Relaxed point defects in MgZnHf2N4 (R3m)

Each is one defect in a periodic cell, named by the atoms that it adds and removes. Nearby atoms may have rearranged, and its site needn't be the most stable one. Unless it was free, the lattice is the bulk crystal's, which may come from another functional.

One N vacancy (Hf18Mg9N35Zn9, charge +3), loosely relaxed in r2SCAN:
71
Lattice="-9.6515 0 0 -4.8258 8.3584 0 -1.6086 -0.9287 -10.4387" pbc="T T T"
N -3.21 1.851 -10.372
N -11.254 4.637 -10.372
N -4.821 4.637 -10.37
N -9.646 1.854 -10.347
N -6.424 1.855 -10.346
N -8.03 4.679 -10.334
N -12.862 7.421 -10.345
N -9.609 7.405 -10.337
N -6.454 7.405 -10.346
Hf -3.209 0.162 -9.264
Hf -9.79 5.484 -9.267
Hf -6.286 5.487 -9.261
Hf -9.648 -0.004 -9.052
Hf -6.437 0.002 -9.051
Hf -11.232 2.763 -8.983
Hf -8.039 2.778 -9.045
Hf -4.846 2.766 -8.973
Hf -12.868 5.594 -8.981
N -11.3 0.885 -8.041
N -8.039 0.923 -8.03
N -4.768 0.886 -8.043
N -12.861 3.713 -8.025
N -9.64 3.767 -8.043
N -6.43 3.768 -8.043
N -14.53 6.477 -8.039
N -11.198 6.478 -8.042
Zn -11.282 0.939 -6.14
Zn -8.052 0.924 -6.143
Zn -4.8 0.938 -6.143
Zn -12.871 3.715 -6.127
Zn -9.685 3.725 -6.143
Zn -6.418 3.739 -6.143
Zn -14.481 6.482 -6.139
Zn -11.271 6.474 -6.143
Zn -8.056 6.509 -5.883
N -8.045 4.668 -5.056
N -9.657 1.874 -5.025
N -6.43 1.872 -5.026
N -3.218 1.871 -5.009
N -11.262 4.658 -5.007
N -4.827 4.656 -5.008
N -12.87 7.437 -5.024
N -9.65 7.436 -5.042
N -6.451 7.434 -5.047
Hf -9.651 -0.008 -3.775
Hf -6.443 -0.002 -3.787
Hf -11.265 2.777 -3.754
Hf -8.045 2.77 -3.787
Hf -4.831 2.774 -3.768
Hf -12.873 5.556 -3.752
Hf -3.218 0.012 -3.695
Hf -9.675 5.553 -3.697
Hf -6.416 5.552 -3.701
N -8.046 0.937 -2.658
N -4.83 0.934 -2.633
N -1.608 0.934 -2.646
N -9.641 3.716 -2.629
N -6.442 3.72 -2.633
N -3.222 3.719 -2.624
N -11.259 6.52 -2.63
N -8.048 6.506 -2.634
N -4.831 6.514 -2.647
Mg -9.591 1.879 -1.184
Mg -3.266 1.895 -1.167
Mg -8.029 4.571 -1.171
Mg -4.814 4.571 -1.167
Mg -6.424 7.427 -1.161
Mg -12.817 7.468 -1.186
Mg -9.7 7.468 -1.172
Mg -6.428 1.857 -1.126
Mg -11.266 4.64 -1.132

One N vacancy (Hf18Mg9N35Zn9, charge -3), loosely relaxed in r2SCAN:
71
Lattice="-9.6515 0 0 -4.8258 8.3584 0 -1.6086 -0.9287 -10.4387" pbc="T T T"
N -8.039 -0.917 -10.366
N -4.813 -0.923 -10.368
N -9.641 1.86 -10.364
N -6.425 1.865 -10.361
N -3.212 1.864 -10.363
N -11.252 4.647 -10.369
N -4.819 4.643 -10.37
N -8.032 4.652 -10.367
N -6.431 7.433 -10.371
Hf -9.653 -0.004 -9.074
Hf -6.434 -0.004 -9.073
Hf -3.212 0 -9.061
Hf -11.253 2.778 -9.074
Hf -8.044 2.785 -9.062
Hf -4.829 2.778 -9.074
Hf -12.868 5.576 -9.087
Hf -9.649 5.574 -9.072
Hf -6.432 5.569 -9.071
N -11.258 0.941 -8.032
N -8.035 0.933 -8.036
N -4.825 0.931 -8.029
N -12.864 3.721 -8.05
N -9.641 3.726 -8.037
N -6.431 3.716 -8.026
N -14.468 6.496 -8.04
N -11.251 6.505 -8.041
N -8.031 6.507 -8.021
Zn -11.266 0.733 -6.109
Zn -8.075 0.9 -6.13
Zn -4.812 0.944 -6.12
Zn -12.885 3.719 -6.149
Zn -6.415 3.717 -6.115
Zn -9.628 3.756 -6.135
Zn -11.21 6.509 -6.137
Zn -14.642 6.568 -6.116
Zn -7.78 6.603 -6.113
N -9.614 1.954 -5.054
N -12.805 7.411 -5.063
N -6.455 1.848 -4.998
N -3.309 1.969 -5.027
N -4.808 4.571 -5.021
N -11.247 4.663 -5.045
N -8.008 4.683 -5.026
N -9.583 7.441 -5.04
Hf -9.829 -0.084 -3.915
Hf -3.213 0.001 -3.792
Hf -11.278 2.73 -3.813
Hf -12.904 5.562 -3.804
Hf -6.491 -0.009 -3.709
Hf -8.076 2.716 -3.717
Hf -4.836 2.757 -3.683
Hf -6.428 5.533 -3.737
Hf -9.635 5.559 -3.744
N -8.037 0.926 -2.6
N -4.849 0.92 -2.579
N -1.627 0.985 -2.595
N -9.66 3.718 -2.632
N -6.453 3.716 -2.56
N -3.218 3.724 -2.634
N -11.267 6.506 -2.631
N -8.104 6.475 -2.603
N -4.799 6.477 -2.626
Mg -9.673 1.827 -1.19
Mg -3.19 1.848 -1.164
Mg -11.259 4.638 -1.178
Mg -8.044 4.641 -1.162
Mg -4.818 4.652 -1.159
Mg -12.901 7.436 -1.198
Mg -9.644 7.431 -1.178
Mg -6.428 7.443 -1.191
Mg -6.428 1.868 -1.146

One N vacancy (Hf18Mg9N35Zn9, charge +1), loosely relaxed in r2SCAN:
71
Lattice="-9.6515 0 0 -4.8258 8.3584 0 -1.6086 -0.9287 -10.4387" pbc="T T T"
N -3.207 1.836 -10.351
N -6.426 1.86 -10.352
N -9.643 1.861 -10.349
N -11.241 4.652 -10.34
N -8.032 4.682 -10.325
N -4.836 4.665 -10.347
N -12.86 7.426 -10.349
N -9.613 7.41 -10.325
N -6.452 7.416 -10.329
Hf -3.211 0.098 -9.163
Hf -9.736 5.514 -9.167
Hf -6.348 5.516 -9.156
Hf -9.655 -0.007 -9.038
Hf -6.442 -0.008 -9.045
Hf -11.247 2.762 -9.004
Hf -8.048 2.774 -9.05
Hf -4.845 2.761 -9.004
Hf -12.877 5.582 -9.02
N -11.271 0.91 -8.018
N -8.039 0.928 -8.02
N -4.802 0.913 -8.029
N -12.867 3.711 -8.03
N -9.647 3.73 -8.028
N -6.427 3.734 -8.033
N -14.491 6.498 -8.021
N -11.242 6.494 -8.029
Zn -8.049 6.5 -6.61
Zn -11.268 0.913 -6.12
Zn -8.052 0.925 -6.124
Zn -4.818 0.91 -6.128
Zn -12.87 3.716 -6.129
Zn -9.646 3.728 -6.129
Zn -6.447 3.735 -6.132
Zn -14.494 6.504 -6.125
Zn -11.252 6.502 -6.132
N -9.648 1.872 -5.004
N -6.436 1.868 -5.004
N -3.221 1.872 -5.013
N -8.041 4.634 -5.014
N -4.825 4.649 -5.017
N -11.264 4.653 -5.016
N -12.867 7.442 -5.003
N -9.668 7.44 -5.015
N -6.421 7.446 -5.007
Hf -3.219 -0.03 -3.79
Hf -9.633 5.575 -3.796
Hf -6.451 5.566 -3.791
Hf -9.651 -0.011 -3.731
Hf -6.432 -0.001 -3.747
Hf -11.253 2.771 -3.742
Hf -8.042 2.784 -3.744
Hf -4.835 2.771 -3.744
Hf -12.87 5.566 -3.739
N -8.042 0.931 -2.616
N -4.824 0.93 -2.627
N -1.615 0.933 -2.636
N -9.651 3.722 -2.623
N -6.438 3.727 -2.625
N -3.216 3.72 -2.626
N -11.256 6.506 -2.629
N -8.046 6.506 -2.648
N -4.829 6.505 -2.635
Mg -3.244 1.866 -1.166
Mg -8.036 4.613 -1.166
Mg -4.829 4.613 -1.17
Mg -12.838 7.45 -1.151
Mg -9.67 7.446 -1.167
Mg -6.431 7.427 -1.15
Mg -9.615 1.873 -1.15
Mg -6.427 1.856 -1.119
Mg -11.251 4.641 -1.143

One N vacancy (Hf18Mg9N35Zn9, charge -1), loosely relaxed in r2SCAN:
71
Lattice="-9.6515 0 0 -4.8258 8.3584 0 -1.6086 -0.9287 -10.4387" pbc="T T T"
N -8.044 -0.918 -10.379
N -4.815 -0.923 -10.369
N -1.603 -0.922 -10.363
N -12.854 1.862 -10.362
N -9.651 1.855 -10.371
N -6.423 1.861 -10.376
N -11.247 4.657 -10.388
N -8.03 4.652 -10.37
N -4.819 4.652 -10.38
Hf -6.435 0 -9.069
Hf -8.045 2.785 -9.059
Hf -4.823 2.784 -9.067
Hf -12.871 5.575 -9.068
Hf -9.652 5.574 -9.068
Hf -6.436 5.575 -9.056
Hf -9.658 -0.005 -9.046
Hf -3.21 -0.002 -9.036
Hf -11.257 2.772 -9.045
N -12.864 3.724 -8.055
N -11.258 0.938 -7.987
N -8.035 0.935 -8.042
N -4.827 0.935 -8.039
N -9.645 3.724 -8.047
N -6.43 3.715 -8.036
N -14.469 6.503 -8.016
N -11.254 6.506 -8.049
N -8.039 6.503 -8.019
Zn -8.061 0.92 -6.151
Zn -12.875 3.724 -6.163
Zn -9.64 3.723 -6.157
Zn -11.258 6.519 -6.155
Zn -11.299 0.753 -6.051
Zn -4.805 0.939 -6.143
Zn -6.419 3.705 -6.136
Zn -7.803 6.537 -6.116
Zn -5.056 6.491 -6.102
N -12.886 7.439 -5.056
N -9.606 1.944 -5.047
N -6.443 1.859 -5.011
N -3.277 1.97 -5.035
N -8.037 4.648 -5.007
N -4.797 4.596 -5.016
N -11.252 4.672 -5.04
N -9.608 7.445 -5.043
Hf -9.696 -0.009 -3.81
Hf -6.449 -0.017 -3.754
Hf -3.246 0.034 -3.766
Hf -11.277 2.746 -3.804
Hf -8.076 2.745 -3.759
Hf -12.896 5.547 -3.789
Hf -9.646 5.555 -3.784
Hf -4.818 2.76 -3.737
Hf -6.444 5.462 -3.71
N -8.079 0.891 -2.672
N -9.66 3.723 -2.657
N -11.261 6.503 -2.673
N -8 6.526 -2.706
N -4.851 6.513 -2.666
N -4.833 0.902 -2.643
N -1.615 0.943 -2.616
N -6.436 3.707 -2.592
N -3.209 3.725 -2.641
Mg -11.25 4.644 -1.155
Mg -6.426 7.439 -1.157
Mg -9.669 1.852 -1.13
Mg -6.43 1.875 -1.134
Mg -3.18 1.859 -1.124
Mg -8.038 4.625 -1.12
Mg -4.815 4.643 -1.126
Mg -12.88 7.439 -1.144
Mg -9.65 7.445 -1.142

One N vacancy (Hf18Mg9N35Zn9, charge +2, atomic moments summing to 0.5 μB), loosely relaxed in r2SCAN:
71
Lattice="-9.6515 0 0 -4.8258 8.3584 0 -1.6086 -0.9287 -10.4387" pbc="T T T"
N -3.207 1.841 -10.357
N -9.644 1.856 -10.351
N -6.428 1.857 -10.351
N -11.246 4.647 -10.357
N -4.828 4.652 -10.359
N -12.861 7.426 -10.351
N -8.033 4.682 -10.326
N -9.613 7.405 -10.33
N -6.452 7.411 -10.338
Hf -3.211 0.126 -9.21
Hf -9.768 5.498 -9.212
Hf -6.313 5.503 -9.209
Hf -6.438 -0.004 -9.05
Hf -9.653 -0.006 -9.049
Hf -11.235 2.768 -8.997
Hf -8.045 2.778 -9.049
Hf -4.847 2.766 -8.992
Hf -12.872 5.59 -9.004
N -11.285 0.902 -8.032
N -8.04 0.925 -8.026
N -4.787 0.903 -8.037
N -12.863 3.713 -8.029
N -9.643 3.746 -8.032
N -6.43 3.75 -8.038
N -14.507 6.489 -8.03
N -11.226 6.488 -8.034
Zn -8.048 6.502 -6.178
Zn -11.275 0.925 -6.133
Zn -8.054 0.923 -6.134
Zn -4.806 0.925 -6.138
Zn -12.87 3.716 -6.129
Zn -9.665 3.725 -6.135
Zn -6.429 3.739 -6.139
Zn -14.488 6.492 -6.133
Zn -11.263 6.487 -6.137
N -9.655 1.872 -5.014
N -6.431 1.87 -5.016
N -3.219 1.871 -5.014
N -11.262 4.656 -5.011
N -8.041 4.666 -5.042
N -4.826 4.654 -5.014
N -12.87 7.439 -5.013
N -9.643 7.429 -5.038
N -6.45 7.433 -5.037
Hf -9.656 -0.012 -3.754
Hf -6.435 -0.005 -3.769
Hf -8.044 2.776 -3.767
Hf -4.83 2.774 -3.757
Hf -3.216 -0.013 -3.743
Hf -11.262 2.773 -3.745
Hf -12.873 5.558 -3.742
Hf -9.649 5.564 -3.743
Hf -6.435 5.563 -3.745
N -8.045 0.931 -2.645
N -4.824 0.932 -2.637
N -1.613 0.932 -2.643
N -9.645 3.719 -2.631
N -6.439 3.726 -2.635
N -3.221 3.718 -2.623
N -11.257 6.511 -2.634
N -8.045 6.508 -2.639
N -4.832 6.51 -2.643
Mg -9.605 1.875 -1.166
Mg -3.253 1.878 -1.162
Mg -8.032 4.594 -1.167
Mg -4.823 4.595 -1.164
Mg -6.427 7.428 -1.151
Mg -12.829 7.457 -1.168
Mg -9.685 7.457 -1.17
Mg -6.428 1.857 -1.128
Mg -11.258 4.639 -1.139

One N vacancy (Hf18Mg9N35Zn9, charge -2, atomic moments summing to 0.7 μB), loosely relaxed in r2SCAN:
71
Lattice="-9.6515 0 0 -4.8258 8.3584 0 -1.6086 -0.9287 -10.4387" pbc="T T T"
N -8.041 -0.923 -10.369
N -4.813 -0.921 -10.37
N -9.652 1.861 -10.362
N -6.415 1.865 -10.366
N -3.207 1.864 -10.363
N -4.817 4.648 -10.375
N -11.249 4.653 -10.378
N -8.03 4.65 -10.368
N -6.428 7.435 -10.365
Hf -9.656 -0.005 -9.059
Hf -6.432 0 -9.073
Hf -3.211 -0.001 -9.052
Hf -11.264 2.78 -9.057
Hf -8.04 2.786 -9.062
Hf -4.819 2.786 -9.068
Hf -12.872 5.571 -9.077
Hf -9.649 5.577 -9.073
Hf -6.433 5.572 -9.067
N -11.253 6.506 -8.05
N -11.259 0.943 -8.016
N -8.034 0.935 -8.04
N -4.824 0.936 -8.034
N -12.864 3.726 -8.044
N -9.643 3.726 -8.046
N -6.427 3.717 -8.028
N -14.468 6.5 -8.028
N -8.034 6.504 -8.026
Zn -11.245 6.52 -6.151
Zn -11.298 0.759 -6.086
Zn -8.066 0.914 -6.141
Zn -4.813 0.939 -6.131
Zn -12.881 3.728 -6.149
Zn -9.631 3.743 -6.149
Zn -6.42 3.712 -6.121
Zn -5.032 6.5 -6.11
Zn -7.799 6.559 -6.121
N -12.86 7.427 -5.066
N -6.447 1.854 -5.003
N -9.603 1.956 -5.049
N -3.294 1.973 -5.027
N -4.808 4.592 -5.012
N -11.249 4.673 -5.04
N -8.022 4.661 -5.008
N -9.603 7.441 -5.047
Hf -9.779 -0.058 -3.878
Hf -3.21 0.01 -3.785
Hf -11.272 2.738 -3.807
Hf -12.9 5.561 -3.787
Hf -9.638 5.562 -3.771
Hf -6.467 -0.014 -3.732
Hf -8.076 2.722 -3.736
Hf -4.823 2.752 -3.71
Hf -6.444 5.493 -3.693
N -11.26 6.505 -2.655
N -8.058 0.907 -2.64
N -4.844 0.909 -2.618
N -1.618 0.982 -2.6
N -9.657 3.724 -2.649
N -6.441 3.701 -2.577
N -3.215 3.727 -2.643
N -8.056 6.49 -2.648
N -4.812 6.48 -2.633
Mg -9.668 1.839 -1.167
Mg -3.183 1.853 -1.152
Mg -11.251 4.642 -1.169
Mg -12.891 7.441 -1.179
Mg -9.643 7.438 -1.167
Mg -6.423 7.445 -1.17
Mg -6.429 1.87 -1.125
Mg -8.044 4.631 -1.139
Mg -4.812 4.646 -1.141

One Mg vacancy (Hf18Mg8N36Zn9, charge -2), relaxed in r2SCAN:
71
Lattice="-9.6515 0 0 -4.8258 8.3584 0 -1.6086 -0.9287 -10.4387" pbc="T T T"
N -9.646 1.857 -10.367
N -6.422 1.86 -10.37
N -3.208 1.85 -10.405
N -11.247 4.647 -10.408
N -4.822 4.648 -10.403
N -12.862 7.429 -10.37
N -11.171 -0.882 -10.297
N -4.896 -0.878 -10.304
N -8.031 4.55 -10.303
Hf -3.219 -0.033 -9.162
Hf -9.621 5.589 -9.168
Hf -6.464 5.589 -9.161
Hf -11.251 2.78 -9.066
Hf -4.836 2.782 -9.061
Hf -12.87 5.584 -9.066
Hf -9.661 -0.005 -9.02
Hf -6.422 -0.005 -9.031
Hf -8.04 2.799 -9.03
N -12.865 3.718 -8.061
N -8.038 6.504 -8.07
N -11.272 0.944 -8.024
N -8.034 0.932 -8.001
N -4.805 0.944 -8.034
N -9.665 3.727 -8.045
N -6.411 3.725 -8.031
N -14.471 6.481 -8.024
N -11.254 6.482 -8.046
Zn -12.876 3.714 -6.172
Zn -9.656 3.715 -6.164
Zn -11.265 6.502 -6.164
Zn -8.043 6.504 -6.174
Zn -11.272 0.922 -6.134
Zn -8.061 0.924 -6.121
Zn -4.808 0.927 -6.146
Zn -6.431 3.737 -6.142
Zn -14.486 6.497 -6.134
N -11.264 4.659 -5.07
N -9.644 1.876 -5.024
N -6.435 1.876 -4.997
N -3.23 1.88 -5.029
N -4.831 4.648 -5.024
N -8.038 4.654 -5.034
N -6.44 7.444 -4.995
N -12.867 7.452 -5.021
N -9.656 7.456 -5.035
Hf -6.438 -0.022 -3.754
Hf -11.264 2.778 -3.776
Hf -12.87 5.559 -3.772
Hf -9.653 5.559 -3.78
Hf -9.681 -0.028 -3.67
Hf -3.197 -0.029 -3.679
Hf -8.053 2.776 -3.749
Hf -4.823 2.775 -3.749
Hf -6.439 5.587 -3.682
N -1.613 1 -2.705
N -9.656 3.729 -2.673
N -3.218 3.725 -2.669
N -11.26 6.508 -2.671
N -8.103 6.476 -2.706
N -4.773 6.474 -2.704
N -8.05 0.936 -2.634
N -4.824 0.934 -2.636
N -6.438 3.73 -2.634
Mg -9.647 1.822 -1.113
Mg -3.209 1.827 -1.118
Mg -6.431 1.858 -1.088
Mg -11.253 4.644 -1.14
Mg -8.008 4.661 -1.12
Mg -4.847 4.663 -1.118
Mg -12.893 7.447 -1.115
Mg -9.62 7.446 -1.12

One Hf vacancy (Hf17Mg9N36Zn9, charge -4), relaxed in r2SCAN:
71
Lattice="-9.6515 0 0 -4.8258 8.3584 0 -1.6086 -0.9287 -10.4387" pbc="T T T"
N -3.209 1.848 -10.36
N -6.432 1.852 -10.391
N -11.25 4.645 -10.384
N -4.825 4.651 -10.362
N -6.43 7.427 -10.359
N -9.64 1.853 -10.345
N -8.035 4.644 -10.346
N -12.864 7.434 -10.347
N -9.643 7.429 -10.347
Hf -9.648 -0.003 -9.057
Hf -6.436 -0.016 -9.076
Hf -3.224 -0.008 -9.057
Hf -11.261 2.779 -9.07
Hf -8.054 2.788 -9.074
Hf -4.822 2.784 -9.112
Hf -12.872 5.57 -9.067
Hf -9.65 5.569 -9.058
Hf -6.441 5.561 -9.058
N -4.828 0.939 -8.059
N -12.871 3.711 -8.064
N -6.421 3.702 -8.057
N -11.257 0.93 -8.026
N -8.035 0.93 -8.027
N -9.653 3.716 -8.013
N -14.473 6.498 -8.026
N -11.257 6.496 -8.012
N -8.043 6.497 -8.002
Zn -4.834 0.933 -6.152
Zn -12.873 3.715 -6.153
Zn -11.287 0.942 -6.109
Zn -8.023 0.944 -6.111
Zn -6.439 3.711 -6.149
Zn -9.656 3.882 -6.062
Zn -11.114 6.415 -6.063
Zn -8.199 6.416 -6.054
Zn -14.482 6.48 -6.109
N -11.365 4.594 -5.099
N -7.942 4.59 -5.095
N -9.656 7.558 -5.093
N -9.652 1.873 -5.029
N -6.423 1.872 -5.036
N -3.231 1.873 -5.038
N -4.828 4.649 -5.028
N -12.872 7.445 -5.023
N -6.437 7.444 -5.021
Hf -4.823 2.777 -3.824
Hf -6.405 -0.095 -3.742
Hf -3.248 -0.096 -3.74
Hf -9.652 -0.014 -3.698
Hf -11.197 2.852 -3.746
Hf -8.105 2.852 -3.744
Hf -12.774 5.578 -3.748
Hf -6.53 5.575 -3.745
N -8.048 0.935 -2.633
N -4.829 0.931 -2.633
N -1.614 0.937 -2.64
N -6.44 3.725 -2.632
N -3.216 3.725 -2.636
N -4.83 6.505 -2.639
N -9.653 3.543 -2.548
N -11.408 6.588 -2.546
N -7.898 6.589 -2.545
Mg -3.205 1.847 -1.188
Mg -9.649 1.862 -1.173
Mg -6.436 1.855 -1.18
Mg -11.189 4.683 -1.246
Mg -8.104 4.682 -1.24
Mg -4.826 4.655 -1.187
Mg -12.863 7.427 -1.17
Mg -9.646 7.353 -1.236
Mg -6.439 7.424 -1.168

One interstitial N atom (Hf18Mg9N37Zn9, charge +1, atomic moments summing to 1.5 μB), loosely relaxed in r2SCAN:
73
Lattice="-9.6515 0 0 -4.8258 8.3584 0 -1.6086 -0.9287 -10.4387" pbc="T T T"
N -12.844 1.865 -10.369
N -9.65 1.865 -10.371
N -6.418 1.855 -10.367
N -14.446 4.641 -10.374
N -8.032 4.647 -10.362
N -16.071 7.426 -10.392
N -12.846 7.404 -10.376
N -9.635 7.417 -10.365
N -11.121 4.649 -10.22
Hf -9.637 -0.007 -9.124
Hf -3.211 -0.005 -9.109
Hf -6.42 5.56 -9.109
Hf -6.425 -0.003 -9.044
Hf -11.242 2.698 -8.957
Hf -8.024 2.771 -9.044
Hf -4.821 2.776 -9.049
Hf -12.927 5.607 -8.979
Hf -9.566 5.606 -8.931
N -8.039 0.917 -8.064
N -4.803 0.919 -8.051
N -11.241 0.893 -8.04
N -12.844 3.718 -8.041
N -9.639 3.711 -8.016
N -6.42 3.724 -8.049
N -14.474 6.509 -8.044
N -11.248 6.49 -8.025
N -7.989 6.517 -8.02
Zn -8.097 0.915 -6.178
Zn -4.835 0.935 -6.16
Zn -6.434 3.711 -6.158
Zn -14.51 6.534 -6.152
Zn -11.254 0.895 -6.148
Zn -12.887 3.71 -6.144
Zn -9.663 3.778 -6.115
Zn -11.219 6.469 -6.123
Zn -8.096 6.476 -6.119
N -9.668 1.85 -5.066
N -6.436 1.875 -5.065
N -3.237 1.865 -5.056
N -4.846 4.648 -5.058
N -12.901 7.448 -5.075
N -6.444 7.438 -5.054
N -11.262 4.657 -5.009
N -8.069 4.666 -5.004
N -9.657 7.429 -5.017
Hf -6.466 -0.013 -3.828
Hf -3.224 -0.014 -3.803
Hf -11.265 2.759 -3.816
Hf -8.062 2.761 -3.813
Hf -4.84 2.772 -3.76
Hf -12.889 5.572 -3.819
Hf -6.447 5.565 -3.796
Hf -9.666 -0.017 -3.735
Hf -9.673 5.556 -3.542
N -11.384 6.568 -2.759
N -8.052 0.935 -2.681
N -4.836 0.941 -2.653
N -1.625 0.932 -2.674
N -9.663 3.601 -2.73
N -3.243 3.71 -2.659
N -4.841 6.5 -2.669
N -7.977 6.55 -2.686
N -6.439 3.714 -2.649
Mg -3.214 1.845 -1.156
Mg -9.646 1.876 -1.175
Mg -6.423 1.861 -1.162
Mg -11.54 4.467 -1.209
Mg -7.832 4.535 -1.168
Mg -4.832 4.639 -1.155
Mg -12.843 7.412 -1.182
Mg -6.443 7.415 -1.164
Mg -9.629 7.697 -1.194
N -9.793 5.565 -1.036

One interstitial N atom (Hf18Mg9N37Zn9, charge +3), loosely relaxed in r2SCAN:
73
Lattice="-9.6515 0 0 -4.8258 8.3584 0 -1.6086 -0.9287 -10.4387" pbc="T T T"
N -8.04 -0.895 -10.353
N -6.429 1.888 -10.35
N -4.825 -0.895 -10.348
N -1.604 -0.896 -10.328
N -12.866 1.907 -10.344
N -9.658 1.885 -10.343
N -11.229 4.691 -10.334
N -4.853 4.698 -10.334
N -8.01 5.064 -10.33
Hf -9.658 0.049 -9.099
Hf -6.436 0.032 -9.087
Hf -12.875 5.596 -9.113
Hf -3.229 0.051 -9.014
Hf -11.285 2.812 -9.027
Hf -4.816 2.821 -9.024
Hf -8.064 2.697 -8.873
Hf -9.776 5.673 -8.898
Hf -6.321 5.686 -8.888
N -8.038 0.915 -7.98
N -11.245 0.961 -8.025
N -4.85 0.967 -8.024
N -12.87 3.773 -8.026
N -9.634 3.769 -8.03
N -6.47 3.766 -8.037
N -8.049 6.534 -8.011
N -14.428 6.573 -7.976
N -11.303 6.567 -7.979
Zn -11.267 0.929 -6.133
Zn -8.034 0.922 -6.084
Zn -4.841 0.927 -6.132
Zn -12.873 3.728 -6.135
Zn -9.648 3.736 -6.123
Zn -6.442 3.767 -6.123
Zn -14.48 6.512 -6.078
Zn -11.282 6.546 -6.085
Zn -8.027 6.506 -6.108
N -9.656 1.883 -5.023
N -6.439 1.881 -5.03
N -3.218 1.879 -5.022
N -11.264 4.67 -5.024
N -8.047 4.67 -5.009
N -4.831 4.669 -5.017
N -12.873 7.452 -5.002
N -9.657 7.456 -5.007
N -6.436 7.456 -5.005
Hf -9.648 0.011 -3.753
Hf -3.233 0.008 -3.768
Hf -11.265 2.795 -3.769
Hf -8.04 2.777 -3.777
Hf -4.835 2.777 -3.79
Hf -12.862 5.579 -3.766
Hf -9.661 5.587 -3.772
Hf -6.435 0.012 -3.696
Hf -6.439 5.58 -3.697
N -6.439 3.702 -2.679
N -8.053 0.955 -2.632
N -4.823 0.955 -2.638
N -1.613 0.969 -2.626
N -9.672 3.728 -2.639
N -3.205 3.727 -2.637
N -11.266 6.519 -2.63
N -8.052 6.526 -2.618
N -4.824 6.522 -2.612
Mg -9.676 1.89 -1.151
Mg -6.431 1.894 -1.152
Mg -3.192 1.893 -1.155
Mg -8.34 4.531 -1.244
Mg -4.537 4.54 -1.244
Mg -6.431 7.728 -1.233
Mg -11.259 4.668 -1.15
Mg -12.894 7.451 -1.139
Mg -9.627 7.45 -1.141
N -6.456 4.925 -0.389

One interstitial N atom (Hf18Mg9N37Zn9, charge -1), loosely relaxed in r2SCAN:
73
Lattice="-9.6515 0 0 -4.8258 8.3584 0 -1.6086 -0.9287 -10.4387" pbc="T T T"
N -8.011 -0.921 -10.379
N -12.83 1.875 -10.36
N -9.618 1.871 -10.383
N -6.4 1.871 -10.383
N -14.436 4.653 -10.358
N -11.222 4.653 -10.383
N -11.179 -0.887 -10.323
N -4.774 -0.894 -10.335
N -7.979 4.657 -10.324
Hf -9.626 0.011 -9.059
Hf -6.405 0.01 -9.073
Hf -11.228 2.801 -9.069
Hf -8.011 2.797 -9.07
Hf -4.797 2.796 -9.074
Hf -12.837 5.579 -9.067
Hf -9.614 5.582 -9.082
Hf -3.196 0.037 -8.997
Hf -6.397 5.565 -9.013
N -9.619 3.73 -8.064
N -11.223 6.514 -8.065
N -8 0.946 -8.035
N -11.217 0.96 -8.021
N -4.801 0.956 -8.023
N -12.837 3.726 -8.045
N -6.392 3.716 -8.028
N -14.425 6.515 -8.026
N -8.008 6.519 -8.034
Zn -9.654 3.646 -6.183
Zn -12.867 3.699 -6.152
Zn -11.317 6.504 -6.183
Zn -11.27 0.896 -6.128
Zn -8.07 0.899 -6.143
Zn -4.836 0.913 -6.129
Zn -6.442 3.678 -6.138
Zn -14.502 6.502 -6.135
Zn -8.089 6.471 -6.15
N -11.296 4.625 -5.11
N -8.053 4.603 -5.092
N -9.689 7.435 -5.081
N -6.451 7.422 -5.068
N -9.653 1.85 -5.046
N -3.234 1.839 -5.01
N -6.436 1.855 -5.011
N -4.844 4.636 -5.016
N -12.88 7.435 -5.044
Hf -9.746 5.497 -3.871
Hf -6.438 -0.044 -3.767
Hf -11.272 2.737 -3.762
Hf -8.065 2.753 -3.763
Hf -12.904 5.537 -3.771
Hf -6.484 5.537 -3.778
Hf -3.205 -0.081 -3.725
Hf -9.662 -0.049 -3.681
Hf -4.825 2.748 -3.734
N -8.032 0.926 -2.654
N -9.675 3.678 -2.679
N -3.227 3.698 -2.654
N -8.387 6.317 -2.712
N -11.288 6.493 -2.676
N -4.812 0.897 -2.636
N -1.526 1.035 -2.625
N -6.454 3.728 -2.641
N -4.658 6.516 -2.631
N -7.177 6.898 -2.411
Mg -11.233 4.651 -1.162
Mg -12.827 7.408 -1.15
Mg -9.632 1.894 -1.141
Mg -6.415 1.861 -1.131
Mg -3.168 1.867 -1.124
Mg -8.039 4.624 -1.146
Mg -4.794 4.689 -1.138
Mg -9.688 7.419 -1.143
Mg -6.257 7.569 -0.919
